Relaxed surfaces of Nd2TiAlNO5 (P21/m)

Miller indices refer to the conventional cell with roughly a = 5.4 Å, b = 7.7 Å, c = 5.4 Å, beta = 90.1°. A slab's termination, or an adsorbate's site, needn't be the most stable one. Unless it was free, the lattice is the bulk crystal's, which may come from another functional.

A (100) slab (4 Al, 4 N, 8 Nd, 20 O and 4 Ti atoms), relaxed in r2SCAN+rVV10 with the first 16 atoms held:
40
Lattice="5.3722 0 0 0 7.7758 0 0 0 25.9121" pbc="T T F"
Nd 2.676 1.944 11.389
N 0.344 5.832 11.528
Ti 0.023 0 11.569
N 5.074 1.944 11.61
Ti 0.023 3.888 11.569
Nd 2.742 5.832 11.75
O 1.594 0.252 12.766
O 1.594 3.636 12.766
O 4.202 4.141 13.146
O 4.202 7.523 13.146
Nd 0.05 1.944 14.126
O 2.384 5.832 14.204
Al 2.717 0 14.262
O 3.05 1.944 14.321
Al 2.717 3.888 14.262
Nd 0.012 5.832 14.398
O 4.271 3.985 7.942
O 4.271 7.678 7.942
Nd 5.173 1.944 8.695
O 2.346 5.832 8.846
O 2.86 1.944 8.964
Al 2.8 3.975 8.975
Nd 5.314 5.832 8.956
Al 2.8 7.689 8.975
O 1.162 0.218 9.857
O 1.162 3.67 9.857
O 3.764 4.113 10.497
O 3.764 7.55 10.497
O 1.193 0.185 15.332
O 1.193 3.703 15.332
O 3.877 4.077 15.734
O 3.877 7.586 15.734
Nd 2.859 1.944 16.775
Ti 0.316 0.04 17.005
Ti 0.316 3.848 17.005
Nd 2.886 5.832 17.059
N 5.166 1.944 17.197
N 0.028 5.832 17.171
O 1.92 0.068 17.874
O 1.92 3.82 17.874

A (001) slab (4 Al, 4 N, 8 Nd, 20 O and 4 Ti atoms), relaxed in r2SCAN+rVV10 with the first 16 atoms held:
40
Lattice="5.3863 0 0 0 7.7758 0 0 0 25.8947" pbc="T T F"
N 2.749 5.832 11.243
Nd 0.151 1.944 11.545
Ti 2.708 0 11.565
Ti 2.708 3.888 11.565
Nd 5.266 5.832 11.584
N 2.668 1.944 11.886
O 1.135 4.141 12.763
O 1.135 7.523 12.763
O 3.91 4.139 13.132
O 3.91 7.524 13.132
O 5.35 1.944 13.918
Nd 2.535 5.832 14.218
Al 0.023 0 14.251
Nd 2.897 1.944 14.283
Al 0.023 3.888 14.251
O 0.082 5.832 14.583
O 3.8 3.973 7.966
O 3.8 7.69 7.966
O 0.029 1.944 8.714
Nd 2.939 1.944 8.783
Nd 2.711 5.832 8.842
Al 5.287 0.042 8.98
Al 5.287 3.846 8.98
O 0.176 5.832 9.066
O 1.552 0.199 9.891
O 1.552 3.689 9.891
O 4.352 0.184 10.517
O 4.352 3.704 10.517
O 1.559 0.205 15.305
O 1.559 3.683 15.305
O 4.245 0.204 15.717
O 4.245 3.684 15.717
N 2.808 5.832 16.932
Nd 5.22 5.832 16.899
Ti 2.431 0.045 16.96
Nd 5.246 1.944 17.048
Ti 2.431 3.843 16.96
N 2.856 1.944 17.362
O 0.833 3.945 17.863
O 0.833 7.718 17.863

A (12-1) slab (8 Al, 8 N, 16 Nd, 40 O and 8 Ti atoms), relaxed in r2SCAN+rVV10 with the first 32 atoms held:
80
Lattice="7.6182 0 0 0.0199 10.8706 0 0 0 26.1199" pbc="T T F"
O 3.752 7.021 11.337
Nd 0.141 4.371 11.627
Nd 3.882 4.375 11.623
O 3.847 1.216 11.715
Ti 1.89 1.581 11.702
Al 5.699 1.581 11.702
O 7.551 1.945 11.688
Al 1.9 7.016 11.702
Ti 5.709 7.016 11.702
Nd 3.658 9.66 11.776
Nd 7.535 9.657 11.78
O 0.048 7.011 12.066
O 2.161 5.55 12.84
O 1.619 0.031 12.926
O 5.422 3.107 12.921
N 5.511 8.585 12.877
O 5.96 0.476 13.194
N 2.088 2.792 13.243
O 2.176 8.271 13.199
O 5.438 5.828 13.28
O 7.551 4.367 14.053
Nd 0.063 1.721 14.34
Nd 3.94 1.717 14.344
Ti 1.89 4.362 14.418
Al 5.699 4.362 14.418
O 0.048 9.432 14.432
Al 1.9 9.797 14.418
Ti 5.709 9.797 14.418
O 3.752 10.162 14.405
Nd 3.716 7.003 14.497
Nd 7.457 7.006 14.493
O 3.847 4.357 14.783
O 5.769 5.969 7.905
N 1.988 7.96 7.948
O 1.958 2.541 8.05
O 5.636 0.517 8.079
O 7.539 9.608 8.797
O 0.018 4.064 8.944
Nd 0.018 7.035 8.864
Nd 3.837 6.99 8.936
Nd 3.721 1.436 9.043
Nd 7.557 1.528 9
Al 1.913 4.031 9.039
O 3.712 4.51 8.978
Ti 5.735 4.482 9.014
Ti 1.848 9.438 8.978
Al 5.743 9.93 9.141
O 3.884 9.656 9.2
O 5.877 8.173 10.046
N 1.744 0.422 10.096
O 5.479 2.7 10.106
O 1.642 5.793 10.119
O 2.08 3.214 10.629
N 5.886 5.423 10.55
O 1.692 8.499 10.632
O 5.915 0.021 10.659
O 1.663 0.487 15.461
O 5.906 2.879 15.488
O 5.518 8.164 15.491
N 1.712 5.955 15.57
N 5.834 0.085 16.024
O 5.957 5.585 16.001
O 2.119 8.677 16.014
O 1.721 3.204 16.074
O 3.715 1.721 16.92
Al 1.855 1.447 16.979
Ti 5.75 1.939 17.142
Ti 1.864 6.896 17.106
O 3.886 6.868 17.142
Al 5.686 7.347 17.08
Nd 0.041 9.85 17.12
Nd 3.878 9.942 17.077
Nd 3.761 4.387 17.184
O 7.581 7.313 17.176
O 0.059 1.77 17.323
Nd 7.58 4.343 17.256
O 1.962 10.861 18.041
O 5.64 8.837 18.07
N 5.61 3.417 18.172
O 1.829 5.408 18.215
